Relaxed point defects in TlK2Sc3O6 (C2/m)

Each is one defect in a periodic cell, named by the atoms that it adds and removes. Nearby atoms may have rearranged, and its site needn't be the most stable one. Unless it was free, the lattice is the bulk crystal's, which may come from another functional.

Tl in place of one K atom (K9O30Sc15Tl6, charge +2), relaxed in r2SCAN:
60
Lattice="0 -9.7012 0 7.4683 0 -6.1977 6.5351 -4.8506 6.1972" pbc="T T T"
Tl 7.531 -9.624 -5.873
O 5.683 -9.699 -4.159
O 5.691 -6.485 -4.064
O 5.712 -3.221 -4.087
O 8.399 -8.053 -4.02
O 8.439 -4.831 -4.032
O 8.386 -1.662 -4.048
Sc 6.548 -4.853 -3.078
Sc 9.348 -9.701 -3.043
Sc 6.501 -8.119 -3.016
Sc 9.341 -6.48 -2.983
Sc 9.349 -3.217 -2.978
Sc 6.503 -1.571 -3.019
O 4.567 -8.085 -2.15
O 4.567 -1.622 -2.157
O 4.645 -4.848 -2.085
O 10.313 -11.303 -1.98
O 7.473 -9.707 -1.996
O 10.311 -8.101 -1.983
O 10.264 -4.856 -1.85
O 7.543 -6.337 -1.742
O 7.545 -3.378 -1.721
Tl 11.289 -9.722 -0.117
K 2.812 -8.101 -0.099
K 2.765 -1.625 -0.109
K 11.283 -12.923 0.013
K 8.404 -11.243 -0.002
K 8.412 -8.16 -0.006
K 5.476 -6.487 -0.046
K 11.324 -6.498 0.003
Tl 8.373 -4.858 0.029
K 0.041 -3.17 -0.001
K 5.458 -3.22 -0.047
Tl 5.57 -9.709 0.233
Tl 2.706 -4.879 0.383
O 9.246 -13.086 1.695
O 9.248 -6.307 1.68
O 6.549 -4.853 1.813
O 6.491 -11.296 1.953
O 3.702 -9.702 2.025
O 9.348 -9.7 1.981
O 6.492 -8.104 1.956
O 3.679 -6.431 2.075
O 3.671 -3.267 2.076
Sc 7.453 -12.953 2.98
Sc 7.443 -6.46 3.014
Sc 10.239 -4.852 3.027
Sc 4.664 -11.319 3.064
Sc 10.306 -11.258 3.058
Sc 7.505 -9.687 3.059
Sc 10.302 -8.152 3.054
Sc 4.668 -8.079 3.084
Sc 4.675 -4.857 3.145
O 8.408 -11.392 3.993
O 8.413 -8.011 3.999
O 8.413 -4.851 4.008
O 5.629 -12.941 4.066
O 5.635 -9.7 4.123
O 5.624 -6.46 4.083
Tl 6.588 -11.324 5.961
